Relaxed surfaces of CuAl (P2/m)

Miller indices refer to the conventional cell with roughly a = 4.5 Å, b = 2.7 Å, c = 10.9 Å, beta = 99.0°. A slab's termination, or an adsorbate's site, needn't be the most stable one. Unless it was free, the lattice is the bulk crystal's, which may come from another functional.

A (001) slab (5 Al and 5 Cu atoms), relaxed in r2SCAN with the first 2 atoms held:
10
Lattice="2.7308 0 0 0 4.4641 0 0 0 22.6833" pbc="T T F"
Al 1.365 2.329 11.33
Cu 0 0.045 11.352
Al 1.365 2.3 6.967
Cu 0 0.036 7.081
Al 1.365 0.552 9.177
Cu 0 2.83 9.219
Al 1.365 0.559 13.509
Cu 0 2.832 13.451
Cu 0 0.041 15.602
Al 1.365 2.307 15.709

A (001) slab (5 Al and 5 Cu atoms), relaxed in r2SCAN:
10
Lattice="2.7308 0 0 0 4.4641 0 0 0 22.7039" pbc="T T F"
Al 1.365 2.221 6.969
Cu 0 0.02 7.07
Cu 0 1.709 9.23
Al 1.365 3.986 9.163
Cu 0 0 11.352
Al 1.365 2.232 11.352
Al 1.365 0.478 13.541
Cu 0 2.755 13.474
Cu 0 4.445 15.634
Al 1.365 2.243 15.735

A (20-1) slab (25 Al and 25 Cu atoms), relaxed in r2SCAN with the first 14 atoms held:
50
Lattice="2.7308 0 0 0 21.3836 0 0 0 23.9811" pbc="T T F"
Cu 0 8.531 10.229
Al 1.365 19.197 10.168
Cu 0 2.018 11.525
Al 1.365 12.735 11.586
Cu 0 6.273 11.762
Al 1.365 16.984 11.815
Cu 0 10.549 11.991
Al 1.365 21.241 11.991
Al 1.365 4.114 12.166
Cu 0 14.825 12.219
Al 1.365 8.363 12.395
Cu 0 19.08 12.456
Al 1.365 1.901 13.813
Cu 0 12.567 13.752
Al 1.365 12.886 7.217
Cu 0 2.075 7.273
Al 1.365 17.138 7.45
Cu 0 6.433 7.51
Al 1.365 21.304 7.475
Al 1.365 4.272 7.575
Cu 0 10.771 7.58
Cu 0 15 7.688
Al 1.365 8.588 7.763
Cu 0 19.218 7.977
Al 1.365 2.125 9.405
Cu 0 12.794 9.445
Al 1.365 6.412 9.644
Al 1.365 10.63 9.735
Cu 0 17.083 9.666
Al 1.365 14.929 9.848
Cu 0 21.358 9.79
Cu 0 4.247 9.954
Cu 0 16.851 14.027
Al 1.365 6.169 14.133
Al 1.365 10.468 14.246
Cu 0 21.124 14.191
Cu 0 4.016 14.315
Al 1.365 14.686 14.337
Cu 0 8.304 14.536
Al 1.365 18.973 14.576
Cu 0 1.88 16.005
Al 1.365 12.51 16.218
Cu 0 6.098 16.293
Cu 0 10.327 16.401
Al 1.365 16.827 16.406
Al 1.365 3.96 16.532
Cu 0 14.666 16.472
Al 1.365 21.178 16.506
Cu 0 19.023 16.708
Al 1.365 8.212 16.764

A (10-1) slab (15 Al and 15 Cu atoms), relaxed in r2SCAN with the first 10 atoms held:
30
Lattice="2.7308 0 0 0 11.0611 0 0 0 26.0499" pbc="T T F"
Cu 0 1.622 11.376
Cu 0 8.262 11.418
Al 1.365 10.473 11.397
Al 1.365 3.546 12.427
Cu 0 5.742 12.465
Al 1.365 7.661 13.506
Al 1.365 1.046 13.594
Cu 0 9.884 13.55
Cu 0 2.966 14.635
Al 1.365 5.162 14.674
Al 1.365 0.493 6.959
Cu 0 2.643 7.224
Cu 0 9.479 7.202
Al 1.365 4.721 7.967
Cu 0 6.899 8.208
Al 1.365 8.832 9.149
Cu 0 0.031 9.306
Al 1.365 2.205 9.311
Cu 0 4.13 10.31
Al 1.365 6.298 10.354
Cu 0 0.452 15.727
Cu 0 7.105 15.673
Al 1.365 9.323 15.738
Al 1.365 2.398 16.686
Cu 0 4.64 16.771
Cu 0 8.712 17.819
Al 1.365 6.588 17.901
Al 1.365 10.891 18.077
Cu 0 1.873 18.75
Al 1.365 4.01 19.003

A (100) slab (30 Al and 30 Cu atoms), relaxed in r2SCAN with the first 22 atoms held:
60
Lattice="2.7308 0 0 0 21.5634 0 0 0 27.3934" pbc="T T F"
Cu 0 0.641 11.488
Cu 0 11.423 11.488
Cu 0 7.192 12.148
Cu 0 17.974 12.148
Al 1.365 9.367 12.335
Al 1.365 20.149 12.335
Cu 0 2.98 12.795
Cu 0 13.762 12.795
Al 1.365 5.163 12.989
Al 1.365 15.945 12.989
Al 1.365 0.962 13.697
Al 1.365 11.743 13.697
Al 1.365 7.542 14.404
Al 1.365 18.324 14.404
Cu 0 9.725 14.599
Cu 0 20.507 14.599
Al 1.365 3.338 15.058
Al 1.365 14.12 15.058
Cu 0 5.513 15.246
Cu 0 16.295 15.246
Cu 0 1.282 15.906
Cu 0 12.064 15.906
Cu 0 21.315 7.373
Al 1.365 19.287 7.734
Al 1.365 8.526 7.851
Cu 0 17.173 7.923
Cu 0 6.398 7.963
Cu 0 2.167 8.527
Al 1.365 4.339 8.457
Al 1.365 15.129 8.463
Cu 0 12.982 8.6
Al 1.365 10.965 9.164
Al 1.365 0.173 9.35
Al 1.365 17.585 10.028
Al 1.365 6.815 10.051
Cu 0 19.736 10.148
Cu 0 9.02 10.168
Al 1.365 2.671 10.673
Al 1.365 13.441 10.699
Cu 0 4.819 10.83
Cu 0 15.597 10.831
Cu 0 7.886 16.564
Cu 0 18.672 16.563
Al 1.365 10.034 16.721
Al 1.365 20.827 16.694
Cu 0 3.685 17.225
Cu 0 14.533 17.245
Al 1.365 5.89 17.342
Al 1.365 16.684 17.366
Al 1.365 12.532 18.044
Al 1.365 1.74 18.23
Cu 0 21.287 18.793
Al 1.365 8.366 18.936
Cu 0 10.538 18.866
Al 1.365 19.139 18.93
Cu 0 6.307 19.43
Al 1.365 4.179 19.543
Cu 0 17.095 19.47
Al 1.365 14.982 19.659
Cu 0 12.954 20.021
